Relaxed point defects in Ca5Ga6O14 (Cmc21)

Each is one defect in a periodic cell, named by the atoms that it adds and removes. Nearby atoms may have rearranged, and its site needn't be the most stable one. Unless it was free, the lattice is the bulk crystal's, which may come from another functional.

One interstitial Fe atom (Ca20FeGa24O56, charge +3, atomic moments summing to 4.8 μB), loosely relaxed in r2SCAN:
101
Lattice="0 -11.2692 0 11.4901 0 0 5.745 -5.6346 10.4729" pbc="T T T"
Ca 4.209 -2.115 0.381
Ca 7.278 -2.116 0.381
Ca 1.647 -7.675 0.458
Ca 9.844 -7.675 0.459
O 5.745 -11.462 1.101
O 11.489 -5.794 1.066
O 11.491 -8.994 1.396
O 5.743 -3.443 1.401
O 2.473 -11.424 1.524
O 9.023 -11.421 1.524
O 3.337 -8.735 1.681
O 8.154 -8.735 1.681
O 2.93 -5.949 1.729
O 8.559 -5.948 1.729
O 2.658 -3.083 1.692
O 8.829 -3.081 1.693
O 5.745 -6.766 1.865
O 11.489 -2.164 1.895
Ga 1.779 -1.608 2.309
Ga 9.71 -1.606 2.31
Ga 4.099 -7.236 2.499
Ga 7.391 -7.236 2.498
Ga 2.789 -10.081 2.812
Ga 8.705 -10.078 2.813
Ga 11.489 -5.712 2.846
Ga 5.744 -11.31 2.904
Ga 2.967 -4.497 2.855
Ga 8.522 -4.496 2.855
Ga 11.491 -9.01 3.21
Ga 5.744 -3.416 3.219
Fe 11.489 -2.961 3.654
O 4.254 -10.605 3.799
O 7.238 -10.604 3.796
O 10.192 -4.623 3.773
O 12.786 -4.623 3.773
O 5.746 -12.942 3.853
O 11.49 -7.251 3.859
O 10.058 -9.863 4.013
O 12.923 -9.868 4.01
O 4.28 -4.206 4.065
O 7.207 -4.21 4.063
O 9.965 -13.125 4.161
O 13.012 -13.126 4.161
O 3.874 -7.341 4.305
O 7.615 -7.342 4.305
Ca 3.974 -12.418 5.25
Ca 7.518 -12.417 5.248
Ca 9.647 -6.789 5.227
Ca 13.333 -6.786 5.227
Ca 5.745 -5.966 5.26
Ca 11.488 -11.428 5.385
Ca 4.115 -9.215 5.699
Ca 7.374 -9.216 5.699
Ca 9.808 -3.702 5.966
Ca 13.171 -3.7 5.965
O 5.745 -11.19 6.347
O 11.49 -5.477 6.347
O 11.488 -13.541 6.595
O 5.745 -7.904 6.628
O 8.877 -10.995 6.783
O 14.104 -10.992 6.781
O 8.986 -8.135 6.94
O 13.991 -8.135 6.938
O 8.42 -5.331 6.861
O 14.556 -5.329 6.863
O 8.193 -13.759 6.95
O 14.784 -13.758 6.952
O 11.489 -9.86 7.031
O 5.744 -4.391 7.034
Ga 7.371 -15.252 7.72
Ga 15.608 -15.251 7.72
Ga 9.821 -9.615 7.709
Ga 13.158 -9.615 7.709
Ga 8.703 -12.342 8.06
Ga 14.274 -12.339 8.059
Ga 8.508 -6.739 8.072
Ga 14.471 -6.741 8.07
Ga 5.743 -11.256 8.168
Ga 11.491 -5.671 8.157
Ga 11.488 -13.511 8.438
Ga 5.745 -7.879 8.448
O 11.492 -15.266 9.025
O 10.031 -6.378 9.049
O 12.949 -6.381 9.049
O 7.214 -11.967 9.065
O 15.764 -11.966 9.066
O 5.744 -9.612 9.08
O 10.041 -12.701 9.244
O 12.932 -12.693 9.24
O 7.172 -7.025 9.273
O 15.808 -7.023 9.271
O 7.572 -15.186 9.521
O 15.406 -15.185 9.522
O 9.637 -9.614 9.516
O 13.342 -9.613 9.516
Ca 5.743 -16.457 10.347
Ca 9.663 -15.742 10.401
Ca 13.318 -15.746 10.403
Ca 11.489 -10.978 10.444
Ca 7.555 -10.1 10.455
Ca 15.424 -10.099 10.455
